Relaxed structures from a DFT study of these cases:
- tetrakis(dimethylamido)molybdenum adsorbed on methylated amorphous SiO2 (a model of SiOCH), with 2.8 Si-CH3 and 1.4 OH per nm²
- the reaction O-H* + Mo(NMe2)4 → O-Mo(NMe2)3* + HNMe2 (Mo(NMe2)4 = tetrakis(dimethylamido)molybdenum) on methylated amorphous SiO2 (a model of SiOCH), with 2.8 Si-CH3 and 1.4 OH per nm²

They can include metastable forms and reference structures, such as a clean host or a free molecule. Learned potentials proposed many of the starting structures, and made any amorphous part.

A slab (C12H44MoN4O56Si29), relaxed in r2SCAN+rVV10 with the first 34 atoms held:
146
Lattice="12.0481 0 0 -0.1842 12.0409 0 0 0 32.5" pbc="T T F"
H 6.495 8.504 6
H 1.397 2.37 6.221
H 5.891 4.253 6.189
H 11.44 11.547 6.236
O 0.269 11.59 6.618
O 0.771 2.226 6.933
O 8.161 3.645 7.092
H 10.634 4.226 7.212
Si 6.606 3.958 7.436
Si 6.571 8.685 7.449
Si 0.771 0.764 7.654
O 7.192 10.182 7.744
H 2.94 4.14 7.884
Si 9.444 3.98 8.027
O 5.941 2.668 8.148
O 7.549 7.546 8.092
O 5.076 8.57 8.086
O 2.237 0.405 8.21
O 6.488 5.182 8.481
O 9.145 0.083 8.704
O 11.695 0.874 8.784
O 9.067 5.368 8.81
O 3.884 10.753 8.875
O 9.703 2.679 8.951
Si 7.654 6.183 8.968
Si 7.948 10.878 9
Si 3.326 0.06 9.346
Si 10.2 1.178 9.301
Si 4.285 9.267 9.312
O 8.806 9.659 9.647
O 2.968 8.441 9.835
O 6.863 11.426 10.101
O 5.329 9.28 10.562
O 2.308 11.819 10.685
Si 3.016 4.296 9.329
O 3.015 5.892 9.461
O 4.472 1.164 9.661
Si 5.365 2.515 9.669
O 4.384 3.746 9.989
O 1.805 3.592 10.146
O 7.307 6.463 10.516
Si 2.849 7.021 10.573
O 6.532 2.629 10.808
O 10.322 1.089 10.903
Si 9.197 9.487 11.218
O 1.402 6.785 11.272
O 11.727 3.261 11.526
O 10.667 10.041 11.511
O 4.133 7.03 11.579
Si 1.297 3.309 11.66
O 9.018 7.97 11.719
Si 7.088 11.473 11.714
Si 10.46 2.342 11.919
O 9.033 3.165 11.854
Si 4.97 8.396 11.916
Si 7.576 2.417 12.033
Si 7.677 7.09 11.951
Si 2.001 0.29 12.133
O 7.93 0.851 12.058
O 8.162 10.349 12.1
O 1.967 1.925 12.215
O 0.311 11.834 12.339
O 6.409 7.959 12.517
O 1.689 4.57 12.634
Si 1.155 6.114 12.735
O 5.855 11.278 12.742
Si 11.419 10.625 12.817
O 3.985 9.242 12.874
O 8.007 5.963 13.034
O 11.696 6.115 13.34
O 0.251 9.367 13.327
O 2.731 11.6 13.257
O 10.744 1.847 13.41
O 7.067 2.764 13.534
O 1.929 7.17 13.716
H 9.223 3.877 13.757
O 10.408 11.275 13.921
Si 3.353 10.27 13.958
Si 1.132 8.464 14.344
Si 5.957 11.258 14.406
Si 10.333 0.751 14.53
O 9.158 4.273 14.636
Si 8.502 5.769 14.574
H 7.073 9.131 14.694
H 8.273 10.418 14.735
O 8.759 1.009 14.822
O 6.208 0.739 14.931
Si 7.373 1.869 14.904
Si 11.306 6.448 14.924
O 2.272 9.475 14.884
O 9.719 6.796 14.957
C 7.269 10.144 15.049
O 4.525 10.719 14.952
H 6.23 5.474 15.432
O 0.082 7.807 15.386
H 3.259 1.046 15.46
H 11.463 4.111 15.706
C 7.101 6.06 15.726
H 6.822 7.116 15.693
O 11.23 1.051 15.81
H 1.564 1.37 15.879
C 11.83 5.081 16.038
H 0.874 5.046 16.091
H 7.224 10.14 16.142
C 2.594 1.445 16.234
H 2.843 2.51 16.361
H 10.885 10.129 16.368
C 7.229 2.772 16.495
H 6.316 3.366 16.541
H 11.416 0.443 16.611
H 0.59 10.286 16.575
H 8.085 3.409 16.699
H 7.356 5.816 16.758
H 11.46 5.26 17.051
C 11.685 10.266 17.108
H 4.826 0.36 17.258
H 7.163 2.011 17.278
N 2.762 0.71 17.479
H 11.676 9.39 17.768
N 11.52 11.514 17.849
H 9.409 11.436 17.917
C 4.128 0.815 17.972
H 11.622 2.496 18.041
H 4.432 1.864 18.105
H 2.93 10.023 18.445
C 10.266 11.509 18.602
Mo 1.304 0.255 18.665
H 0.594 3.78 18.716
H 4.228 0.303 18.931
C 0.008 2.884 18.967
H 10.354 0.393 19.173
H 10.206 10.659 19.295
H 2.099 8.893 19.536
C 2.604 9.866 19.475
N 0.827 1.871 19.613
H 11.231 3.202 19.62
N 1.73 10.953 19.896
H 3.497 9.813 20.113
H 2.159 3.275 20.488
C 1.537 2.409 20.76
H 2.18 1.644 21.197
C 1.219 10.749 21.241
H 0.681 9.795 21.331
H 0.831 2.746 21.533
H 0.537 11.558 21.506
H 2.038 10.732 21.973

A slab (C12H44MoN4O56Si29), relaxed in r2SCAN+rVV10 with the first 34 atoms held:
146
Lattice="12.0481 0 0 -0.1842 12.0409 0 0 0 32.5" pbc="T T F"
H 6.495 8.504 6
H 1.397 2.37 6.221
H 5.891 4.253 6.189
H 11.44 11.547 6.236
O 0.269 11.59 6.618
O 0.771 2.226 6.933
O 8.161 3.645 7.092
H 10.634 4.226 7.212
Si 6.606 3.958 7.436
Si 6.571 8.685 7.449
Si 0.771 0.764 7.654
O 7.192 10.182 7.744
H 2.94 4.14 7.884
Si 9.444 3.98 8.027
O 5.941 2.668 8.148
O 7.549 7.546 8.092
O 5.076 8.57 8.086
O 2.237 0.405 8.21
O 6.488 5.182 8.481
O 9.145 0.083 8.704
O 11.695 0.874 8.784
O 9.067 5.368 8.81
O 3.884 10.753 8.875
O 9.703 2.679 8.951
Si 7.654 6.183 8.968
Si 7.948 10.878 9
Si 3.326 0.06 9.346
Si 10.2 1.178 9.301
Si 4.285 9.267 9.312
O 8.806 9.659 9.647
O 2.968 8.441 9.835
O 6.863 11.426 10.101
O 5.329 9.28 10.562
O 2.308 11.819 10.685
Si 3.013 4.295 9.331
O 3.002 5.889 9.478
O 4.473 1.164 9.663
Si 5.367 2.515 9.672
O 4.383 3.745 9.991
O 1.799 3.584 10.14
O 7.296 6.47 10.511
Si 2.845 7.026 10.584
O 6.533 2.626 10.816
O 10.317 1.077 10.903
Si 9.201 9.477 11.213
O 1.403 6.81 11.293
O 11.719 3.249 11.529
O 10.68 10.021 11.481
O 4.132 7.033 11.586
Si 1.288 3.313 11.654
O 9.012 7.964 11.719
Si 7.091 11.462 11.715
Si 10.465 2.32 11.929
O 9.04 3.145 11.877
Si 7.664 7.091 11.949
Si 4.964 8.404 11.919
Si 7.575 2.408 12.045
Si 2.005 0.295 12.131
O 7.926 0.842 12.069
O 8.18 10.352 12.098
O 1.962 1.931 12.216
O 0.314 11.832 12.325
O 6.404 7.97 12.519
O 1.666 4.581 12.621
Si 1.143 6.128 12.75
O 5.862 11.25 12.743
Si 11.442 10.599 12.78
O 3.966 9.249 12.868
O 7.977 5.949 13.02
O 11.682 6.147 13.34
O 0.295 9.355 13.274
O 2.727 11.618 13.269
O 10.775 1.801 13.414
O 7.077 2.751 13.55
H 9.22 3.895 13.728
O 1.927 7.162 13.75
O 10.433 11.232 13.899
Si 3.347 10.278 13.961
H 3.064 3.47 14.36
Si 1.129 8.472 14.351
Si 5.969 11.229 14.408
Si 10.33 0.692 14.509
O 9.17 4.283 14.611
Si 8.489 5.769 14.559
H 4.775 3.31 14.739
H 7.062 9.09 14.71
H 8.275 10.362 14.729
O 8.79 1.009 14.839
O 6.244 0.709 14.926
Si 7.389 1.856 14.92
Si 11.272 6.487 14.924
O 9.681 6.831 14.917
O 2.258 9.496 14.89
H 3.926 4.842 15.05
O 4.527 10.712 14.95
C 3.832 3.756 15.087
C 7.27 10.105 15.051
O 0.037 7.861 15.373
H 6.274 5.324 15.468
H 11.507 4.149 15.617
H 6.709 7.03 15.638
H 2.402 1.615 15.71
C 7.087 6.008 15.717
O 11.153 0.887 15.889
H 12.035 0.52 15.966
C 11.767 5.12 16.036
H 3.336 6.921 16.022
H 4.107 1.31 16.062
H 7.236 10.115 16.144
H 0.793 5.171 16.238
C 3.225 1.865 16.402
N 3.456 3.303 16.413
C 7.247 2.736 16.519
H 6.274 3.216 16.647
H 8.041 3.459 16.681
H 7.378 5.838 16.754
H 11.268 5.213 17.004
H 4.429 5.908 16.97
C 3.592 6.652 17.054
H 7.326 1.964 17.291
H 2.955 1.512 17.399
H 0.743 2.926 17.544
H 4.045 7.517 17.554
N 2.484 6.092 17.794
Mo 3.319 4.326 18.072
H 1.449 7.839 18.343
C 0.736 2.917 18.632
H 5.929 5.816 18.673
C 1.925 6.967 18.808
H 6.979 4.389 18.861
H 0.599 1.881 18.975
H 11.91 3.488 18.976
N 1.975 3.474 19.154
N 4.904 4.067 19.213
C 6.087 4.904 19.252
H 1.161 6.424 19.365
H 2.678 7.336 19.524
H 6.015 2.307 19.6
H 4.276 2.185 19.915
C 5.137 2.851 19.977
H 6.318 5.204 20.285
C 1.966 3.469 20.611
H 1.896 2.444 21.003
H 5.327 3.068 21.04
H 2.874 3.93 20.998
H 1.101 4.022 21

A slab (C12H44MoN4O56Si29), relaxed in r2SCAN+rVV10 with the first 34 atoms held:
146
Lattice="12.0481 0 0 -0.1842 12.0409 0 0 0 32.5" pbc="T T F"
H 6.495 8.504 6
H 1.397 2.37 6.221
H 5.891 4.253 6.189
H 11.44 11.547 6.236
O 0.269 11.59 6.618
O 0.771 2.226 6.933
O 8.161 3.645 7.092
H 10.634 4.226 7.212
Si 6.606 3.958 7.436
Si 6.571 8.685 7.449
Si 0.771 0.764 7.654
O 7.192 10.182 7.744
H 2.94 4.14 7.884
Si 9.444 3.98 8.027
O 5.941 2.668 8.148
O 7.549 7.546 8.092
O 5.076 8.57 8.086
O 2.237 0.405 8.21
O 6.488 5.182 8.481
O 9.145 0.083 8.704
O 11.695 0.874 8.784
O 9.067 5.368 8.81
O 3.884 10.753 8.875
O 9.703 2.679 8.951
Si 7.654 6.183 8.968
Si 7.948 10.878 9
Si 3.326 0.06 9.346
Si 10.2 1.178 9.301
Si 4.285 9.267 9.312
O 8.806 9.659 9.647
O 2.968 8.441 9.835
O 6.863 11.426 10.101
O 5.329 9.28 10.562
O 2.308 11.819 10.685
Si 3.017 4.297 9.329
O 3.017 5.892 9.46
O 4.472 1.164 9.661
Si 5.365 2.515 9.669
O 4.384 3.746 9.989
O 1.805 3.594 10.147
O 7.307 6.463 10.516
Si 2.85 7.02 10.573
O 6.532 2.628 10.809
O 10.322 1.089 10.903
Si 9.198 9.487 11.217
O 1.403 6.784 11.272
O 11.727 3.262 11.526
O 10.667 10.043 11.509
O 4.134 7.03 11.579
Si 1.297 3.31 11.661
O 9.019 7.971 11.719
Si 7.089 11.472 11.714
Si 10.46 2.343 11.918
O 9.033 3.165 11.853
Si 4.97 8.396 11.916
Si 7.577 2.417 12.033
Si 7.677 7.091 11.951
Si 2.002 0.29 12.133
O 7.931 0.851 12.058
O 8.162 10.349 12.1
O 1.966 1.925 12.214
O 0.313 11.833 12.341
O 6.409 7.96 12.517
O 1.689 4.57 12.636
Si 1.156 6.114 12.736
O 5.856 11.277 12.742
Si 11.419 10.624 12.816
O 3.985 9.242 12.873
O 8.008 5.964 13.034
O 11.697 6.115 13.342
O 0.248 9.364 13.327
O 2.734 11.602 13.256
O 10.743 1.848 13.41
O 7.069 2.762 13.535
O 1.929 7.172 13.715
H 9.224 3.877 13.757
O 10.407 11.275 13.919
Si 3.354 10.271 13.958
Si 1.132 8.465 14.345
Si 5.959 11.257 14.406
Si 10.334 0.75 14.529
O 9.16 4.273 14.636
Si 8.503 5.769 14.575
H 7.075 9.13 14.694
H 8.274 10.418 14.736
O 8.761 1.008 14.825
O 6.209 0.737 14.932
Si 7.375 1.868 14.905
Si 11.307 6.447 14.926
O 2.27 9.479 14.882
O 9.72 6.797 14.958
C 7.27 10.144 15.049
O 4.527 10.717 14.952
H 6.229 5.474 15.429
O 0.083 7.806 15.388
H 3.249 0.999 15.486
H 11.459 4.112 15.714
C 7.101 6.059 15.726
H 6.823 7.115 15.695
O 11.236 1.05 15.806
H 1.563 1.354 15.917
C 11.83 5.082 16.042
H 0.874 5.043 16.091
H 7.225 10.14 16.142
C 2.596 1.405 16.267
H 2.869 2.464 16.399
H 10.894 10.125 16.35
C 7.231 2.771 16.496
H 6.317 3.363 16.543
H 11.422 0.439 16.603
H 0.596 10.26 16.602
H 8.086 3.409 16.699
H 7.354 5.813 16.757
H 11.464 5.265 17.055
C 11.677 10.253 17.11
H 4.806 0.246 17.259
H 7.167 2.01 17.279
N 2.756 0.655 17.506
H 11.639 9.378 17.771
N 11.508 11.504 17.845
H 9.395 11.461 17.862
C 4.129 0.716 17.984
H 11.673 2.507 18.027
H 4.464 1.755 18.119
H 2.871 9.958 18.532
C 10.237 11.516 18.567
Mo 1.284 0.231 18.687
H 0.681 3.764 18.699
H 4.224 0.196 18.939
C 0.06 2.894 18.953
H 10.326 0.399 19.14
H 10.148 10.664 19.254
N 0.831 1.86 19.626
H 11.286 3.25 19.59
H 1.994 8.863 19.622
C 2.522 9.824 19.558
N 1.666 10.936 19.947
H 3.402 9.758 20.214
H 2.177 3.231 20.529
C 1.525 2.384 20.789
H 2.136 1.605 21.246
C 1.126 10.763 21.285
H 0.566 9.823 21.38
H 0.81 2.744 21.543
H 0.459 11.591 21.527
H 1.932 10.739 22.033

A slab (C12H44MoN4O56Si29), relaxed in r2SCAN+rVV10 with the first 34 atoms held:
146
Lattice="12.0481 0 0 -0.1842 12.0409 0 0 0 32.5" pbc="T T F"
H 6.495 8.504 6
H 1.397 2.37 6.221
H 5.891 4.253 6.189
H 11.44 11.547 6.236
O 0.269 11.59 6.618
O 0.771 2.226 6.933
O 8.161 3.645 7.092
H 10.634 4.226 7.212
Si 6.606 3.958 7.436
Si 6.571 8.685 7.449
Si 0.771 0.764 7.654
O 7.192 10.182 7.744
H 2.94 4.14 7.884
Si 9.444 3.98 8.027
O 5.941 2.668 8.148
O 7.549 7.546 8.092
O 5.076 8.57 8.086
O 2.237 0.405 8.21
O 6.488 5.182 8.481
O 9.145 0.083 8.704
O 11.695 0.874 8.784
O 9.067 5.368 8.81
O 3.884 10.753 8.875
O 9.703 2.679 8.951
Si 7.654 6.183 8.968
Si 7.948 10.878 9
Si 3.326 0.06 9.346
Si 10.2 1.178 9.301
Si 4.285 9.267 9.312
O 8.806 9.659 9.647
O 2.968 8.441 9.835
O 6.863 11.426 10.101
O 5.329 9.28 10.562
O 2.308 11.819 10.685
Si 3.008 4.294 9.328
O 3.005 5.89 9.452
O 4.473 1.164 9.664
Si 5.363 2.519 9.666
O 4.376 3.746 9.989
O 1.797 3.591 10.15
O 7.312 6.467 10.515
Si 2.851 7.017 10.568
O 6.541 2.654 10.789
O 10.321 1.087 10.906
Si 9.195 9.499 11.223
O 1.405 6.782 11.269
O 10.655 10.069 11.536
O 11.731 3.241 11.552
O 4.143 7.016 11.563
Si 1.301 3.301 11.668
O 9.023 7.98 11.721
Si 7.078 11.475 11.714
Si 10.465 2.321 11.948
O 9.04 3.153 11.892
Si 7.684 7.094 11.949
Si 4.976 8.383 11.908
O 7.91 0.862 12.033
Si 7.566 2.427 12.026
Si 2.012 0.285 12.136
O 8.156 10.356 12.104
O 1.984 1.921 12.221
O 0.321 11.838 12.357
O 6.413 7.958 12.516
O 1.687 4.567 12.639
Si 1.15 6.111 12.73
O 5.851 11.277 12.747
Si 11.42 10.639 12.843
O 3.983 9.219 12.863
O 8.014 5.962 13.027
O 2.753 11.583 13.242
O 11.685 6.117 13.324
O 0.249 9.37 13.331
O 10.762 1.821 13.441
O 7.01 2.778 13.51
H 9.205 3.874 13.735
O 1.92 7.162 13.716
Si 3.361 10.247 13.946
O 10.445 11.287 13.981
Si 1.126 8.459 14.344
Si 5.945 11.269 14.412
Si 10.264 0.753 14.564
O 9.15 4.262 14.62
Si 8.495 5.758 14.57
O 8.67 0.987 14.705
H 8.27 10.424 14.736
H 7.052 9.154 14.764
O 6.134 0.758 14.924
Si 7.314 1.874 14.873
Si 11.3 6.44 14.91
O 2.278 9.458 14.875
O 4.528 10.683 14.95
O 9.714 6.783 14.961
H 1.625 1.298 15.14
C 7.268 10.178 15.075
H 6.215 5.477 15.41
O 0.069 7.801 15.378
H 1.285 11.605 15.488
H 11.477 4.1 15.655
C 7.09 6.052 15.715
H 6.821 7.111 15.689
C 1.836 0.512 15.88
H 2.927 0.449 15.99
O 10.86 1.06 16.004
H 0.898 5.04 16.003
C 11.853 5.064 15.998
H 7.243 10.215 16.167
H 11.766 0.916 16.448
C 7.236 2.762 16.477
H 10.355 9.194 16.539
H 6.34 3.378 16.556
H 8.114 3.372 16.665
H 7.336 5.797 16.746
H 1.313 2.894 16.927
H 11.524 5.213 17.029
H 10.288 10.91 16.963
N 1.164 0.8 17.142
H 7.175 1.991 17.25
C 10.446 9.908 17.366
H 2.606 9.406 17.526
C 1.581 2.11 17.645
H 4.099 10.332 17.734
H 2.668 2.158 17.798
H -0.083 7.728 17.927
N 11.755 9.82 17.994
H 9.642 9.692 18.086
C 3.249 9.886 18.266
Mo 0.717 11.394 18.496
H 1.086 2.327 18.592
H 10.761 1.267 18.707
C -0.103 8.542 18.662
H 3.642 9.111 18.939
N 2.493 10.882 19.015
H 0.845 8.534 19.203
H 11.134 8.332 19.374
H 4.379 0.004 19.516
C 10.838 0.992 19.761
N 12 0.143 19.984
C 3.321 11.575 19.988
H 9.903 0.493 20.054
H 10.911 1.919 20.349
H 2.924 0.308 20.49
H 3.697 10.876 20.748
C -0.17 11.715 21.357
H 0.69 11.057 21.489
H 10.971 11.165 21.644
H 0.119 0.517 22.055

A slab (C12H44MoN4O56Si29), relaxed in r2SCAN+rVV10 with the first 34 atoms held:
146
Lattice="12.0481 0 0 -0.1842 12.0409 0 0 0 32.5" pbc="T T F"
H 6.495 8.504 6
H 1.397 2.37 6.221
H 5.891 4.253 6.189
H 11.44 11.547 6.236
O 0.269 11.59 6.618
O 0.771 2.226 6.933
O 8.161 3.645 7.092
H 10.634 4.226 7.212
Si 6.606 3.958 7.436
Si 6.571 8.685 7.449
Si 0.771 0.764 7.654
O 7.192 10.182 7.744
H 2.94 4.14 7.884
Si 9.444 3.98 8.027
O 5.941 2.668 8.148
O 7.549 7.546 8.092
O 5.076 8.57 8.086
O 2.237 0.405 8.21
O 6.488 5.182 8.481
O 9.145 0.083 8.704
O 11.695 0.874 8.784
O 9.067 5.368 8.81
O 3.884 10.753 8.875
O 9.703 2.679 8.951
Si 7.654 6.183 8.968
Si 7.948 10.878 9
Si 3.326 0.06 9.346
Si 10.2 1.178 9.301
Si 4.285 9.267 9.312
O 8.806 9.659 9.647
O 2.968 8.441 9.835
O 6.863 11.426 10.101
O 5.329 9.28 10.562
O 2.308 11.819 10.685
Si 3.003 4.297 9.332
O 2.988 5.89 9.489
O 4.476 1.164 9.667
Si 5.366 2.52 9.673
O 4.372 3.744 9.989
O 1.784 3.589 10.141
O 7.294 6.478 10.509
Si 2.842 7.03 10.594
O 6.535 2.659 10.816
O 10.33 1.079 10.903
Si 9.21 9.479 11.208
O 1.407 6.817 11.323
O 10.703 10 11.448
O 11.73 3.244 11.581
O 4.133 7.04 11.591
Si 1.301 3.313 11.664
O 9.012 7.97 11.722
Si 7.1 11.467 11.715
O 9.059 3.137 11.909
Si 7.66 7.102 11.946
Si 4.964 8.411 11.922
O 7.926 0.857 12.023
Si 10.48 2.297 11.958
Si 7.577 2.418 12.043
Si 2.013 0.298 12.129
O 8.205 10.37 12.095
O 1.981 1.93 12.205
O 0.326 11.824 12.319
O 6.406 7.985 12.52
O 1.704 4.58 12.626
Si 11.476 10.565 12.745
Si 1.171 6.121 12.778
O 5.888 11.266 12.767
O 3.972 9.263 12.869
O 7.963 5.956 13.015
O 0.349 9.324 13.21
O 2.743 11.634 13.268
O 10.795 1.738 13.432
O 11.718 6.109 13.396
O 7.071 2.742 13.553
H 9.247 3.926 13.643
O 1.954 7.152 13.781
O 10.458 11.157 13.874
Si 3.355 10.292 13.963
Si 1.154 8.478 14.338
H 3.578 3.816 14.422
Si 5.972 11.243 14.436
Si 10.296 0.602 14.48
H 3.977 2.086 14.482
O 9.255 4.31 14.532
Si 8.513 5.767 14.537
O 8.734 0.885 14.697
H 8.254 10.279 14.706
H 1.232 3.212 14.759
H 6.973 9.078 14.814
Si 7.409 1.822 14.901
Si 11.268 6.528 14.946
O 9.678 6.862 14.897
O 2.261 9.516 14.887
O 6.221 0.723 14.972
H 1.55 1.499 15.029
O 4.526 10.724 14.961
C 3.835 2.986 15.095
C 7.252 10.098 15.086
O 0.038 7.907 15.356
C 1.529 2.485 15.527
H 6.322 5.246 15.49
H 4.793 3.212 15.57
C 7.13 5.939 15.73
H 6.726 6.953 15.681
O 10.966 0.759 15.942
H 11.235 4.296 15.974
H 11.893 0.546 16.063
N 2.817 2.778 16.112
H 0.742 5.11 16.237
C 11.708 5.252 16.19
H 7.271 10.166 16.177
H 0.759 2.48 16.297
C 7.52 2.682 16.515
H 8.28 3.456 16.526
H 7.447 5.76 16.758
H 6.566 3.076 16.869
H 7.826 1.907 17.224
H 11.383 5.59 17.177
H 4.456 0.568 17.253
H 4.307 6.421 17.303
H 1.521 0.658 17.762
H 6.08 0.614 17.94
H 1.903 6.54 17.854
Mo 3.161 3.075 18.003
H 5.267 5.076 17.96
C 5.02 0.802 18.158
C 4.428 5.745 18.164
N 3.226 4.971 18.424
N 4.803 2.188 18.548
H 0.036 1.1 18.636
C 1.129 1.016 18.718
C 2.093 5.843 18.684
H 1.194 5.249 18.849
H 4.722 0.104 18.953
H 4.694 6.367 19.031
N 1.736 2.295 19.052
H 1.345 0.25 19.476
H 6.644 2.474 19.536
H 2.273 6.452 19.581
C 5.564 2.537 19.733
H 5.333 3.559 20.04
C 1.401 2.695 20.41
H 0.316 2.839 20.519
H 5.348 1.864 20.576
H 1.896 3.635 20.656
H 1.703 1.937 21.148

A slab (C12H44MoN4O56Si29), relaxed in r2SCAN+rVV10 with the first 34 atoms held:
146
Lattice="12.0481 0 0 -0.1842 12.0409 0 0 0 32.5" pbc="T T F"
H 6.495 8.504 6
H 1.397 2.37 6.221
H 5.891 4.253 6.189
H 11.44 11.547 6.236
O 0.269 11.59 6.618
O 0.771 2.226 6.933
O 8.161 3.645 7.092
H 10.634 4.226 7.212
Si 6.606 3.958 7.436
Si 6.571 8.685 7.449
Si 0.771 0.764 7.654
O 7.192 10.182 7.744
H 2.94 4.14 7.884
Si 9.444 3.98 8.027
O 5.941 2.668 8.148
O 7.549 7.546 8.092
O 5.076 8.57 8.086
O 2.237 0.405 8.21
O 6.488 5.182 8.481
O 9.145 0.083 8.704
O 11.695 0.874 8.784
O 9.067 5.368 8.81
O 3.884 10.753 8.875
O 9.703 2.679 8.951
Si 7.654 6.183 8.968
Si 7.948 10.878 9
Si 3.326 0.06 9.346
Si 10.2 1.178 9.301
Si 4.285 9.267 9.312
O 8.806 9.659 9.647
O 2.968 8.441 9.835
O 6.863 11.426 10.101
O 5.329 9.28 10.562
O 2.308 11.819 10.685
Si 3.002 4.291 9.332
O 3.03 5.889 9.456
O 4.479 1.156 9.66
Si 5.366 2.511 9.671
O 4.363 3.726 9.996
O 1.769 3.621 10.156
O 7.311 6.465 10.516
Si 2.852 7.017 10.565
O 6.532 2.628 10.814
O 10.296 1.056 10.899
Si 9.182 9.506 11.227
O 1.399 6.774 11.25
O 10.634 10.09 11.541
O 11.723 3.167 11.615
O 4.126 7.031 11.582
Si 1.285 3.299 11.673
O 9.019 7.984 11.727
Si 7.062 11.481 11.713
O 9.041 3.137 11.871
Si 7.684 7.091 11.948
Si 4.969 8.394 11.916
Si 10.436 2.247 11.993
Si 7.576 2.42 12.046
Si 2.008 0.307 12.122
O 7.903 0.847 12.098
O 8.12 10.343 12.104
O 2.025 1.942 12.208
O 0.306 11.894 12.305
O 6.405 7.945 12.516
O 1.655 4.571 12.65
Si 1.137 6.122 12.715
O 5.801 11.305 12.713
Si 11.43 10.684 12.817
O 3.994 9.241 12.887
O 8.026 5.959 13.026
O 2.714 11.597 13.249
O 11.67 6.151 13.307
O 0.303 9.418 13.263
O 10.628 1.716 13.468
O 7.062 2.792 13.542
O 1.913 7.178 13.695
H 9.213 3.84 13.831
Si 3.343 10.277 13.953
O 10.503 11.308 13.987
Si 1.136 8.495 14.298
Si 5.915 11.292 14.373
H 7.067 9.176 14.463
Si 8.497 5.782 14.573
O 9.157 4.29 14.686
H 8.216 10.488 14.675
Si 10.333 0.692 14.814
H 1.546 1.696 14.789
O 6.192 0.761 14.916
Si 7.342 1.912 14.927
Si 11.3 6.503 14.888
O 2.273 9.477 14.885
C 7.222 10.143 14.943
O 8.745 1.099 14.966
O 9.71 6.818 14.959
O 4.496 10.757 14.953
H 3.239 1.443 15.179
H 11.772 2.385 15.226
O 0.06 7.87 15.335
H 6.203 5.557 15.399
C 2.27 1.731 15.6
H 6.839 7.185 15.637
O 11.369 1.676 15.734
C 7.086 6.123 15.699
H 0.883 4.93 15.786
H 9.641 9.757 15.803
H 11.279 4.282 15.939
H 2.363 2.771 15.952
C 11.891 5.178 16.014
H 7.156 10.007 16.023
H 11.364 9.988 16.021
H 6.139 3.45 16.416
C 10.39 10.231 16.436
C 7.051 2.856 16.48
N 10.229 11.696 16.523
N 1.906 0.822 16.677
H 7.879 3.506 16.749
H 7.314 5.893 16.74
H 3.887 0.181 17.016
H 11.859 5.53 17.047
H 8.185 11.57 17.102
H 6.905 2.123 17.277
H 10.33 9.792 17.435
H 1.617 10.063 17.356
Mo 0.162 0.433 17.468
H 9.179 1.037 17.541
H 10.372 2.923 17.499
C 9.126 12.002 17.454
C 3.061 0.654 17.561
H 3.421 1.623 17.936
H 0.479 8.948 18.135
C 1.086 9.852 18.285
H 2.808 0.03 18.418
H 9.339 11.591 18.446
C 10.817 2.965 18.491
H 11.318 3.934 18.609
N 11.734 1.855 18.691
N 0.267 10.992 18.676
H 1.828 9.626 19.064
H 10.011 2.925 19.239
H 10.926 9.847 19.8
C 11.595 10.714 19.907
C 0.385 2.017 19.96
H 0.97 2.947 19.978
H 1.063 1.181 20.133
H 11 11.577 20.203
H 0.247 10.477 20.72
H 11.722 2.067 20.797

A slab (C4H20O56Si29), relaxed in r2SCAN+rVV10 with the first 34 atoms held:
109
Lattice="12.0481 0 0 -0.1842 12.0409 0 0 0 32.5" pbc="T T F"
H 6.495 8.504 6
H 1.397 2.37 6.221
H 5.891 4.253 6.189
H 11.44 11.547 6.236
O 0.269 11.59 6.618
O 0.771 2.226 6.933
O 8.161 3.645 7.092
H 10.634 4.226 7.212
Si 6.606 3.958 7.436
Si 6.571 8.685 7.449
Si 0.771 0.764 7.654
O 7.192 10.182 7.744
H 2.94 4.14 7.884
Si 9.444 3.98 8.027
O 5.941 2.668 8.148
O 7.549 7.546 8.092
O 5.076 8.57 8.086
O 2.237 0.405 8.21
O 6.488 5.182 8.481
O 9.145 0.083 8.704
O 11.695 0.874 8.784
O 9.067 5.368 8.81
O 3.884 10.753 8.875
O 9.703 2.679 8.951
Si 7.654 6.183 8.968
Si 7.948 10.878 9
Si 3.326 0.06 9.346
Si 10.2 1.178 9.301
Si 4.285 9.267 9.312
O 8.806 9.659 9.647
O 2.968 8.441 9.835
O 6.863 11.426 10.101
O 5.329 9.28 10.562
O 2.308 11.819 10.685
Si 3.014 4.298 9.332
O 3.009 5.892 9.471
O 4.473 1.164 9.663
Si 5.368 2.515 9.671
O 4.384 3.745 9.99
O 1.802 3.596 10.152
O 7.305 6.466 10.515
Si 2.849 7.024 10.582
O 6.537 2.627 10.811
O 10.325 1.084 10.903
Si 9.202 9.48 11.211
O 1.409 6.794 11.295
O 11.727 3.257 11.546
O 10.682 10.027 11.47
O 4.136 7.033 11.583
Si 1.299 3.316 11.668
O 9.018 7.968 11.72
Si 7.093 11.465 11.715
Si 10.469 2.326 11.932
O 9.043 3.15 11.877
Si 4.968 8.403 11.919
Si 7.578 2.411 12.04
Si 7.673 7.092 11.952
Si 2.008 0.296 12.131
O 7.932 0.846 12.065
O 8.182 10.354 12.096
O 1.966 1.929 12.217
O 0.318 11.83 12.333
O 6.408 7.968 12.518
O 1.688 4.575 12.644
O 5.864 11.26 12.744
Si 1.159 6.122 12.758
Si 11.439 10.598 12.774
O 3.97 9.25 12.866
O 7.998 5.963 13.033
O 0.282 9.348 13.272
O 2.736 11.623 13.265
O 10.768 1.8 13.417
O 11.7 6.127 13.361
O 7.073 2.758 13.542
H 9.215 3.892 13.734
O 1.935 7.17 13.747
O 10.418 11.228 13.885
Si 3.353 10.282 13.957
Si 1.135 8.478 14.344
Si 5.966 11.244 14.411
Si 10.316 0.685 14.502
O 9.175 4.28 14.618
Si 8.501 5.77 14.573
H 7.052 9.108 14.718
H 8.274 10.37 14.718
O 8.779 1.013 14.836
O 6.228 0.725 14.927
Si 7.38 1.864 14.912
Si 11.298 6.484 14.94
O 2.254 9.511 14.88
O 4.529 10.713 14.949
O 9.707 6.811 14.953
C 7.27 10.123 15.052
H 6.243 5.426 15.445
O 0.055 7.862 15.379
C 7.099 6.041 15.726
H 6.79 7.087 15.678
H 11.418 4.177 15.788
O 11.144 0.859 15.882
H 11.995 0.427 15.968
H 0.876 5.071 16.07
C 11.834 5.141 16.074
H 7.247 10.139 16.144
C 7.239 2.765 16.501
H 6.307 3.326 16.563
H 8.076 3.431 16.689
H 7.363 5.822 16.761
H 11.526 5.361 17.099
H 7.217 2.005 17.285
